Relaxed surfaces of IrIn8Ga23O48 (P1)

Miller indices refer to the conventional cell with roughly a = 10.1 Å, b = 9.7 Å, c = 10.9 Å, alpha = 99.5°, beta = 74.1°, gamma = 68.5°. A slab's termination, or an adsorbate's site, needn't be the most stable one. Unless it was free, the lattice is the bulk crystal's, which may come from another functional.

A (11-1) slab (46 Ga, 16 In, 2 Ir and 96 O atoms), relaxed in r2SCAN with the first 64 atoms held:
160
Lattice="11.1428 0 0 -0.9078 13.3367 0 0 0 24.8837" pbc="T T F"
Ga 5.551 0.068 10.431
Ga -0.213 3.405 10.413
Ga 5.059 6.766 10.412
Ga 10.44 10.017 10.446
Ga 8.163 1.671 10.511
Ga 2.351 5.035 10.492
Ga 7.763 8.4 10.505
Ga 1.906 11.701 10.524
In 11.054 0.134 11.285
O 8.951 0.246 11.336
Ga 2.589 1.744 11.267
O 0.69 2.098 11.321
In 5.217 3.476 11.255
O 3.119 3.599 11.335
In 7.94 5.085 11.27
Ir -0.449 6.748 11.317
O 8.663 7.047 11.344
Ga 2.136 8.41 11.272
O 0.217 8.688 11.333
In 4.787 10.167 11.28
Ga 7.476 11.746 11.283
O 5.573 12.122 11.35
O 4.618 1.36 11.406
O 10.109 4.742 11.438
O 5.877 5.469 11.397
O 4.165 8.049 11.419
O 2.675 10.265 11.359
O 9.524 11.342 11.418
O 1.598 6.418 11.515
O 6.962 9.755 11.52
O 1.17 13.094 11.522
O 7.359 2.979 11.563
O 2.658 1.549 13.342
O 2.209 8.201 13.32
O -0.332 6.622 13.376
O 7.535 11.567 13.354
O 9.399 2.516 13.517
O 5.445 3.282 13.452
O 1.15 4.37 13.549
O 8.023 4.848 13.464
O 3.6 5.87 13.547
O 6.487 7.694 13.53
O 8.935 9.21 13.508
O 5.021 9.958 13.454
O 0.665 11.055 13.485
O 3.163 12.537 13.507
O -0.792 13.286 13.462
O 6.935 1.017 13.574
In 4.834 1.162 13.577
Ga 7.486 2.858 13.632
In 10.195 4.472 13.619
Ga 1.708 6.214 13.594
In 4.379 7.829 13.606
Ga 7.04 9.554 13.573
In 9.704 11.167 13.589
Ga 1.255 12.891 13.597
Ga 1.436 9.596 14.273
Ga 10.328 1.235 14.442
Ga 1.924 2.926 14.367
Ga 4.529 4.563 14.447
Ga 7.259 6.271 14.4
Ga 9.874 7.91 14.378
Ga 4.103 11.263 14.436
Ga 6.798 12.923 14.419
O 7.4 2.767 7.205
O 8.771 0.546 7.326
O 4.894 1.215 7.286
O 0.509 2.356 7.313
O 2.966 3.88 7.27
O 10.262 4.571 7.282
O 5.85 5.707 7.256
O 1.595 6.141 7.277
O 8.335 7.226 7.287
O 4.454 7.896 7.318
O 0.071 9.021 7.339
O 6.95 9.456 7.257
O 2.512 10.544 7.317
O 9.796 11.234 7.282
O 5.408 12.355 7.307
O 1.153 12.785 7.277
In 3.718 5.886 7.445
In 9.079 9.223 7.434
In 9.52 2.555 7.479
Ga 1.046 4.254 7.547
In 3.272 12.542 7.472
Ga 6.842 0.905 7.561
Ga 6.401 7.584 7.581
Ga 0.587 10.914 7.597
Ga 6.624 4.223 8.073
Ga 1.295 0.897 8.169
Ga 3.924 2.547 8.168
Ga 9.306 5.905 8.18
Ga 0.838 7.566 8.229
Ga 3.478 9.217 8.198
Ga 6.193 10.897 8.169
Ga 8.824 12.541 8.2
O 11.056 0.115 9.132
O 5.26 3.461 9.089
O 7.989 4.964 9.102
O 4.819 10.103 9.133
O 2.659 1.644 9.229
O 10.6 6.786 9.211
O 7.531 11.657 9.245
O 2.209 8.321 9.258
O 1.035 4.312 9.439
O 6.805 0.996 9.463
O 6.406 7.626 9.497
O 9.06 9.251 9.532
O 0.553 10.98 9.501
O 9.505 2.565 9.606
O 3.703 5.87 9.556
O 3.28 12.506 9.588
O 0.553 2.115 15.298
O 5.875 5.467 15.309
O 0.09 8.786 15.253
O 2.804 10.296 15.296
O 9.079 0.309 15.396
O 3.264 3.645 15.405
O 8.645 6.977 15.379
O 5.44 12.117 15.423
O 7.427 2.989 15.639
O 1.608 6.317 15.617
O 6.994 9.652 15.575
O 1.199 12.971 15.648
O 4.804 1.246 15.702
O 9.694 11.211 15.728
O 10.169 4.522 15.759
O 4.336 7.896 15.779
Ga 3.47 0.434 16.688
Ga 6.145 2.074 16.67
Ga 8.774 3.748 16.704
Ga 0.344 5.432 16.697
Ga 2.964 7.034 16.701
Ga 5.733 8.777 16.651
Ga 8.304 10.42 16.672
Ga -0.134 12.113 16.676
Ga 9.055 0.414 17.29
Ga 3.245 3.709 17.304
Ga 8.571 7.055 17.282
In 0.551 2.119 17.412
In 5.892 5.418 17.418
In 0.039 8.752 17.376
In 2.792 10.378 17.412
Ir 5.517 12.129 17.41
O 7.129 0.725 17.5
O 6.657 7.421 17.536
O 9.062 8.952 17.54
O 3.458 12.394 17.546
O 10.979 0.108 17.578
O 2.672 1.852 17.608
O 9.557 2.298 17.571
O 5.191 3.396 17.587
O 1.316 4.106 17.581
O 8.007 5.183 17.607
O 3.764 5.589 17.563
O 10.493 6.741 17.582
O 4.908 10.161 17.576
O 0.7 10.766 17.643
O 7.545 11.886 17.551
O 2.123 8.366 17.684
